Relaxed structures from a DFT study of H2O2 adsorbed on bare W(110)

They can include metastable forms and reference structures, such as a clean host or a free molecule. Learned potentials proposed many of the starting structures, and made any amorphous part.

A slab (H2O2W64), relaxed in r2SCAN+rVV10 with the first 32 atoms held:
68
Lattice="10.9511 0 0 -3.6504 10.3248 0 0 0 24" pbc="T T F"
W 0.913 1.291 5
W 3.65 1.291 5
W 6.388 1.291 5
W 9.126 1.291 5
W 0 3.872 5
W 2.738 3.872 5
W 5.476 3.872 5
W 8.213 3.872 5
W -0.913 6.453 5
W 1.825 6.453 5
W 4.563 6.453 5
W 7.301 6.453 5
W -1.825 9.034 5
W 0.913 9.034 5
W 3.65 9.034 5
W 6.388 9.034 5
W 0 0 7.235
W 2.738 0 7.235
W 5.476 0 7.235
W 8.213 0 7.235
W -0.913 2.581 7.235
W 1.825 2.581 7.235
W 4.563 2.581 7.235
W 7.301 2.581 7.235
W -1.825 5.162 7.235
W 0.913 5.162 7.235
W 3.65 5.162 7.235
W 6.388 5.162 7.235
W -2.738 7.744 7.235
W 0 7.744 7.235
W 2.738 7.744 7.235
W 5.476 7.744 7.235
W 0.916 1.28 9.473
W 3.649 1.29 9.483
W 6.39 1.291 9.463
W 9.128 1.291 9.475
W 0.005 3.872 9.487
W 2.732 3.874 9.505
W 5.473 3.884 9.498
W 8.208 3.883 9.475
W 1.832 6.44 9.487
W 4.578 6.45 9.479
W -0.911 6.453 9.469
W 7.311 6.451 9.475
W -1.821 9.034 9.48
W 0.912 9.03 9.471
W 3.649 9.032 9.465
W 6.391 9.036 9.477
W 0.016 0.006 11.643
W 2.728 0.006 11.648
W 8.215 0.003 11.636
W 4.615 2.482 11.614
W 7.302 2.571 11.631
W 10.025 2.574 11.628
W 9.121 5.152 11.637
W -2.728 7.741 11.636
W 0.018 7.728 11.637
W 2.765 7.747 11.63
W 5.493 7.786 11.603
W 1.833 10.302 11.636
W 1.831 2.541 11.68
W 6.382 5.13 11.721
W 0.867 5.194 11.661
W 3.672 5.216 11.743
O 2.154 4.247 13.071
O 5.042 4.988 13.376
H 2.098 4.278 14.034
H 5.022 5.753 13.967

A slab (H2O2W64), relaxed in r2SCAN+rVV10 with the first 32 atoms held:
68
Lattice="10.9511 0 0 -3.6504 10.3248 0 0 0 24" pbc="T T F"
W 0.913 1.291 5
W 3.65 1.291 5
W 6.388 1.291 5
W 9.126 1.291 5
W 0 3.872 5
W 2.738 3.872 5
W 5.476 3.872 5
W 8.213 3.872 5
W -0.913 6.453 5
W 1.825 6.453 5
W 4.563 6.453 5
W 7.301 6.453 5
W -1.825 9.034 5
W 0.913 9.034 5
W 3.65 9.034 5
W 6.388 9.034 5
W 0 0 7.235
W 2.738 0 7.235
W 5.476 0 7.235
W 8.213 0 7.235
W -0.913 2.581 7.235
W 1.825 2.581 7.235
W 4.563 2.581 7.235
W 7.301 2.581 7.235
W -1.825 5.162 7.235
W 0.913 5.162 7.235
W 3.65 5.162 7.235
W 6.388 5.162 7.235
W -2.738 7.744 7.235
W 0 7.744 7.235
W 2.738 7.744 7.235
W 5.476 7.744 7.235
W 0.913 1.291 9.479
W 3.651 1.29 9.476
W 6.388 1.291 9.48
W 9.126 1.29 9.478
W -0.001 3.871 9.478
W 2.738 3.869 9.476
W 5.476 3.873 9.476
W 8.213 3.872 9.481
W -0.914 6.453 9.477
W 1.824 6.45 9.474
W 4.551 6.461 9.482
W 7.3 6.452 9.475
W -1.824 9.035 9.474
W 0.924 9.027 9.485
W 3.65 9.035 9.479
W 6.39 9.036 9.475
W 0.004 0.001 11.642
W 5.477 0.019 11.631
W 8.227 0.014 11.635
W -0.912 2.582 11.646
W 1.828 2.579 11.643
W 4.564 2.583 11.641
W 7.302 2.587 11.644
W 0.905 5.149 11.635
W 3.643 5.153 11.628
W 6.381 5.166 11.644
W 9.122 5.159 11.643
W -0.016 7.735 11.624
W 8.211 7.744 11.64
W 5.493 7.752 11.622
W -0.909 10.322 11.64
W 2.739 7.746 11.742
O 2.726 7.985 13.918
H 2.267 6.139 14.094
H 3.636 8.171 14.208
O 2.364 6.824 14.794

A slab (H2O2W64), relaxed in r2SCAN+rVV10 with the first 32 atoms held:
68
Lattice="10.9511 0 0 -3.6504 10.3248 0 0 0 24" pbc="T T F"
W 0.913 1.291 5
W 3.65 1.291 5
W 6.388 1.291 5
W 9.126 1.291 5
W 0 3.872 5
W 2.738 3.872 5
W 5.476 3.872 5
W 8.213 3.872 5
W -0.913 6.453 5
W 1.825 6.453 5
W 4.563 6.453 5
W 7.301 6.453 5
W -1.825 9.034 5
W 0.913 9.034 5
W 3.65 9.034 5
W 6.388 9.034 5
W 0 0 7.235
W 2.738 0 7.235
W 5.476 0 7.235
W 8.213 0 7.235
W -0.913 2.581 7.235
W 1.825 2.581 7.235
W 4.563 2.581 7.235
W 7.301 2.581 7.235
W -1.825 5.162 7.235
W 0.913 5.162 7.235
W 3.65 5.162 7.235
W 6.388 5.162 7.235
W -2.738 7.744 7.235
W 0 7.744 7.235
W 2.738 7.744 7.235
W 5.476 7.744 7.235
W 0.914 1.289 9.478
W 3.656 1.287 9.464
W 6.388 1.288 9.47
W 9.127 1.288 9.48
W -0.004 3.875 9.482
W 2.739 3.876 9.492
W 5.469 3.877 9.483
W 8.212 3.873 9.474
W -0.904 6.446 9.476
W 1.836 6.441 9.507
W 4.573 6.454 9.502
W 7.303 6.454 9.479
W -1.823 9.03 9.474
W 0.907 9.034 9.458
W 3.654 9.033 9.482
W 6.402 9.034 9.47
W 5.488 -0.001 11.631
W 8.227 0.017 11.626
W 1.821 2.514 11.598
W -0.907 2.573 11.638
W 4.555 2.574 11.638
W 7.298 2.576 11.642
W 6.431 5.109 11.635
W -1.794 5.157 11.643
W 0.025 7.74 11.634
W 8.199 7.728 11.637
W 2.691 7.822 11.624
W -0.9 10.312 11.632
W 7.295 10.311 11.641
W 0.89 5.183 11.722
W 5.521 7.736 11.674
W 3.66 5.082 11.77
O 4.005 6.939 13.025
O 2.209 5.018 13.368
H 2.211 4.196 13.876
H 3.878 6.909 13.982

A slab (H2O2W64), relaxed in rev-vdW-DF2 with the first 32 atoms held:
68
Lattice="10.9873 0 0 -3.6624 10.3589 0 0 0 24.0792" pbc="T T F"
W 0.916 1.295 5.016
W 3.662 1.295 5.016
W 6.409 1.295 5.016
W 9.156 1.295 5.016
W 0 3.885 5.016
W 2.747 3.885 5.016
W 5.494 3.885 5.016
W 8.24 3.885 5.016
W -0.916 6.474 5.016
W 1.831 6.474 5.016
W 4.578 6.474 5.016
W 7.325 6.474 5.016
W -1.831 9.064 5.016
W 0.916 9.064 5.016
W 3.662 9.064 5.016
W 6.409 9.064 5.016
W 0 0 7.259
W 2.747 0 7.259
W 5.494 0 7.259
W 8.24 0 7.259
W -0.916 2.59 7.259
W 1.831 2.59 7.259
W 4.578 2.59 7.259
W 7.325 2.59 7.259
W -1.831 5.179 7.259
W 0.916 5.179 7.259
W 3.662 5.179 7.259
W 6.409 5.179 7.259
W -2.747 7.77 7.259
W 0 7.77 7.259
W 2.747 7.77 7.259
W 5.494 7.77 7.259
W 0.922 1.292 9.505
W 3.667 1.285 9.496
W 6.418 1.289 9.518
W 9.169 1.293 9.502
W -0.001 3.881 9.505
W 2.748 3.88 9.496
W 5.491 3.884 9.486
W 8.241 3.887 9.507
W -0.918 6.474 9.506
W 1.827 6.465 9.489
W 4.561 6.488 9.503
W 7.321 6.477 9.497
W -1.829 9.066 9.5
W 0.936 9.051 9.525
W 3.655 9.068 9.536
W 6.404 9.073 9.51
W 7.34 2.661 11.643
W 3.654 5.157 11.64
W 0 0.007 11.675
W 8.286 0.008 11.738
W 5.49 0.068 11.721
W -0.903 2.588 11.669
W 1.842 2.578 11.668
W 4.597 2.592 11.653
W -1.825 5.185 11.678
W 0.899 5.155 11.657
W 6.396 5.191 11.662
W -2.749 7.774 11.667
W -0.02 7.753 11.655
W 5.516 7.768 11.652
W -0.89 10.35 11.669
W 2.724 7.669 11.844
O 6.875 0.01 13.31
O 2.856 7.854 13.801
H 3.178 9.528 13.848
H 2.427 7.218 14.398

A slab (H2O2W64), relaxed in vdW-DF2 with the first 32 atoms held:
68
Lattice="11.2424 0 0 -3.7475 10.5994 0 0 0 24.6384" pbc="T T F"
W 0.937 1.325 5.133
W 3.747 1.325 5.133
W 6.558 1.325 5.133
W 9.369 1.325 5.133
W 0 3.975 5.133
W 2.811 3.975 5.133
W 5.622 3.975 5.133
W 8.431 3.975 5.133
W -0.937 6.625 5.133
W 1.873 6.625 5.133
W 4.684 6.625 5.133
W 7.495 6.625 5.133
W -1.874 9.274 5.133
W 0.937 9.274 5.133
W 3.747 9.274 5.133
W 6.558 9.274 5.133
W 0 0 7.427
W 2.811 0 7.427
W 5.622 0 7.427
W 8.431 0 7.427
W -0.937 2.65 7.427
W 1.873 2.65 7.427
W 4.684 2.65 7.427
W 7.495 2.65 7.427
W -1.874 5.299 7.427
W 0.937 5.299 7.427
W 3.747 5.299 7.427
W 6.558 5.299 7.427
W -2.811 7.95 7.427
W 0 7.95 7.427
W 2.811 7.95 7.427
W 5.622 7.95 7.427
W 0.939 1.323 9.729
W 3.764 1.317 9.728
W 6.549 1.335 9.726
W 9.372 1.327 9.732
W -0.003 3.972 9.732
W 2.82 3.965 9.726
W 5.605 3.983 9.728
W 8.43 3.977 9.729
W -0.938 6.63 9.719
W 1.891 6.612 9.744
W 7.493 6.622 9.715
W -1.872 9.277 9.715
W 3.731 9.287 9.745
W 6.559 9.27 9.719
W 4.659 6.63 9.752
W 0.962 9.269 9.752
W 0.022 0.009 11.949
W 8.488 0.055 11.905
W 1.878 2.635 11.941
W 4.685 2.65 11.94
W 7.491 2.664 11.941
W 0.881 5.245 11.905
W 6.554 5.318 11.933
W 9.347 5.29 11.949
W -2.81 7.95 11.934
W -0.051 7.891 11.914
W 5.673 8.008 11.914
W -0.932 10.58 11.933
W 5.596 0.004 12.03
W -0.937 2.65 11.959
W 3.773 5.296 12.03
W 2.811 7.949 12.093
O 3.368 6.558 13.733
O 2.256 9.342 13.733
H 2.641 6.354 14.347
H 2.984 9.548 14.346

A slab (H2O2W64), relaxed in RPBE with the first 32 atoms held:
68
Lattice="11.0749 0 0 -3.6916 10.4415 0 0 0 24.2712" pbc="T T F"
W 0.923 1.306 5.057
W 3.691 1.306 5.057
W 6.46 1.306 5.057
W 9.229 1.306 5.057
W 0 3.916 5.057
W 2.769 3.916 5.057
W 5.538 3.916 5.057
W 8.306 3.916 5.057
W -0.923 6.526 5.057
W 1.846 6.526 5.057
W 4.615 6.526 5.057
W 7.383 6.526 5.057
W -1.846 9.136 5.057
W 0.923 9.136 5.057
W 3.691 9.136 5.057
W 6.46 9.136 5.057
W 0 0 7.317
W 2.769 0 7.317
W 5.538 0 7.317
W 8.306 0 7.317
W -0.923 2.61 7.317
W 1.846 2.61 7.317
W 4.615 2.61 7.317
W 7.384 2.61 7.317
W -1.846 5.22 7.317
W 0.923 5.22 7.317
W 3.691 5.22 7.317
W 6.46 5.22 7.317
W -2.769 7.831 7.317
W 0 7.831 7.317
W 2.769 7.831 7.317
W 5.538 7.831 7.317
W 0.925 1.302 9.586
W 3.687 1.306 9.571
W 6.465 1.303 9.587
W 9.243 1.303 9.571
W 0.002 3.916 9.587
W 2.77 3.914 9.583
W 5.536 3.914 9.575
W 8.307 3.912 9.584
W -0.921 6.524 9.582
W 1.853 6.526 9.587
W 4.602 6.532 9.592
W 7.384 6.523 9.576
W -1.843 9.136 9.58
W 0.939 9.127 9.601
W 3.693 9.137 9.6
W 6.462 9.141 9.586
W 7.389 2.629 11.742
W 3.69 5.205 11.748
W -0.016 7.812 11.75
W 5.618 7.776 11.738
W 5.478 0.043 11.777
W 1.846 2.601 11.768
W 4.625 2.6 11.76
W 10.156 2.594 11.764
W -1.837 5.214 11.765
W 0.923 5.202 11.756
W 6.462 5.21 11.767
W -2.756 7.829 11.77
W -0.921 10.435 11.763
W 4.623 10.422 11.813
W 7.369 10.436 11.768
W 2.761 7.803 11.927
O 3.16 9.653 13.036
O 2.749 7.387 14.275
H 1.902 6.948 14.472
H 2.702 8.29 14.648

A slab (H2O2W64), relaxed in rev-vdW-DF2 with the first 32 atoms held:
68
Lattice="10.9873 0 0 -3.6624 10.3589 0 0 0 24.0792" pbc="T T F"
W 0.916 1.295 5.016
W 3.662 1.295 5.016
W 6.409 1.295 5.016
W 9.156 1.295 5.016
W 0 3.885 5.016
W 2.747 3.885 5.016
W 5.494 3.885 5.016
W 8.24 3.885 5.016
W -0.916 6.474 5.016
W 1.831 6.474 5.016
W 4.578 6.474 5.016
W 7.325 6.474 5.016
W -1.831 9.064 5.016
W 0.916 9.064 5.016
W 3.662 9.064 5.016
W 6.409 9.064 5.016
W 0 0 7.259
W 2.747 0 7.259
W 5.494 0 7.259
W 8.24 0 7.259
W -0.916 2.59 7.259
W 1.831 2.59 7.259
W 4.578 2.59 7.259
W 7.325 2.59 7.259
W -1.831 5.179 7.259
W 0.916 5.179 7.259
W 3.662 5.179 7.259
W 6.409 5.179 7.259
W -2.747 7.77 7.259
W 0 7.77 7.259
W 2.747 7.77 7.259
W 5.494 7.77 7.259
W 0.921 1.291 9.507
W 3.668 1.286 9.502
W 6.407 1.292 9.504
W 9.158 1.289 9.496
W 0.006 3.885 9.496
W 2.754 3.881 9.514
W 5.499 3.877 9.524
W 8.243 3.883 9.503
W -0.914 6.478 9.504
W 1.83 6.479 9.493
W 4.588 6.467 9.526
W 7.334 6.472 9.524
W -1.821 9.062 9.502
W 0.917 9.063 9.504
W 3.658 9.063 9.493
W 6.415 9.058 9.514
W 0.02 0.002 11.664
W 5.502 0.022 11.668
W -0.9 2.579 11.676
W 1.836 2.57 11.664
W 4.611 2.571 11.71
W 7.394 2.56 11.668
W -1.78 5.124 11.668
W 0.939 5.166 11.674
W 3.59 5.225 11.678
W -2.719 7.745 11.71
W -0.018 7.754 11.667
W 2.761 7.759 11.673
W 5.427 7.822 11.678
W 4.599 10.341 11.674
W -0.906 10.352 11.672
W 6.503 5.113 11.754
O 4.877 4.321 13.117
O 6.708 6.91 13.117
H 4.771 4.317 14.087
H 6.676 7.013 14.086

A slab (H2O2W64), relaxed in vdW-DF2 with the first 32 atoms held:
68
Lattice="11.2424 0 0 -3.7475 10.5994 0 0 0 24.6384" pbc="T T F"
W 0.937 1.325 5.133
W 3.747 1.325 5.133
W 6.558 1.325 5.133
W 9.369 1.325 5.133
W 0 3.975 5.133
W 2.811 3.975 5.133
W 5.622 3.975 5.133
W 8.431 3.975 5.133
W -0.937 6.625 5.133
W 1.873 6.625 5.133
W 4.684 6.625 5.133
W 7.495 6.625 5.133
W -1.874 9.274 5.133
W 0.937 9.274 5.133
W 3.747 9.274 5.133
W 6.558 9.274 5.133
W 0 0 7.427
W 2.811 0 7.427
W 5.622 0 7.427
W 8.431 0 7.427
W -0.937 2.65 7.427
W 1.873 2.65 7.427
W 4.684 2.65 7.427
W 7.495 2.65 7.427
W -1.874 5.299 7.427
W 0.937 5.299 7.427
W 3.747 5.299 7.427
W 6.558 5.299 7.427
W -2.811 7.95 7.427
W 0 7.95 7.427
W 2.811 7.95 7.427
W 5.622 7.95 7.427
W 0.943 1.321 9.729
W 3.753 1.318 9.726
W 6.555 1.323 9.725
W 9.369 1.319 9.717
W 0.006 3.976 9.717
W 2.819 3.973 9.74
W 8.435 3.972 9.722
W -0.936 6.628 9.725
W 1.871 6.631 9.712
W -1.865 9.271 9.726
W 0.938 9.274 9.724
W 3.741 9.275 9.712
W 6.563 9.268 9.74
W 5.627 3.968 9.756
W 4.693 6.618 9.758
W 7.503 6.621 9.756
W 0.026 0.006 11.938
W 5.628 0.024 11.939
W -0.925 2.642 11.947
W 1.877 2.623 11.938
W 7.565 2.619 11.941
W -1.821 5.244 11.941
W 0.962 5.287 11.947
W -0.02 7.936 11.939
W 2.824 7.94 11.947
W -0.929 10.594 11.947
W 4.705 10.58 11.947
W 4.711 2.609 11.987
W 6.684 5.211 12.032
W 3.649 5.356 11.956
W -2.763 7.939 11.987
W 5.535 8.023 11.957
O 4.971 4.437 13.422
O 6.843 7.083 13.422
H 4.869 4.439 14.388
H 6.806 7.181 14.388

A slab (H2O2W64), relaxed in RPBE with the first 32 atoms held:
68
Lattice="11.0749 0 0 -3.6916 10.4415 0 0 0 24.2712" pbc="T T F"
W 0.923 1.306 5.057
W 3.691 1.306 5.057
W 6.46 1.306 5.057
W 9.229 1.306 5.057
W 0 3.916 5.057
W 2.769 3.916 5.057
W 5.538 3.916 5.057
W 8.306 3.916 5.057
W -0.923 6.526 5.057
W 1.846 6.526 5.057
W 4.615 6.526 5.057
W 7.383 6.526 5.057
W -1.846 9.136 5.057
W 0.923 9.136 5.057
W 3.691 9.136 5.057
W 6.46 9.136 5.057
W 0 0 7.317
W 2.769 0 7.317
W 5.538 0 7.317
W 8.306 0 7.317
W -0.923 2.61 7.317
W 1.846 2.61 7.317
W 4.615 2.61 7.317
W 7.384 2.61 7.317
W -1.846 5.22 7.317
W 0.923 5.22 7.317
W 3.691 5.22 7.317
W 6.46 5.22 7.317
W -2.769 7.831 7.317
W 0 7.831 7.317
W 2.769 7.831 7.317
W 5.538 7.831 7.317
W 0.928 1.301 9.585
W 3.697 1.297 9.58
W 6.457 1.302 9.582
W 9.23 1.299 9.574
W 0.006 3.917 9.574
W 2.776 3.912 9.593
W 5.542 3.909 9.605
W 8.308 3.914 9.582
W -0.921 6.53 9.582
W 1.846 6.53 9.571
W 4.624 6.519 9.608
W 7.391 6.523 9.605
W -1.836 9.134 9.58
W 0.924 9.135 9.582
W 3.688 9.135 9.571
W 6.465 9.131 9.593
W 0.02 0.006 11.755
W 5.546 0.021 11.759
W -0.911 2.602 11.768
W 1.847 2.589 11.755
W 4.642 2.587 11.801
W 7.45 2.582 11.759
W -1.797 5.167 11.759
W 0.946 5.207 11.766
W 6.549 5.158 11.849
W 3.617 5.261 11.776
W -2.738 7.813 11.801
W -0.017 7.816 11.759
W 2.786 7.819 11.766
W 5.474 7.888 11.776
W -0.914 10.435 11.765
W 4.636 10.425 11.766
O 4.897 4.353 13.244
O 6.757 6.984 13.244
H 4.769 4.36 14.208
H 6.708 7.103 14.208
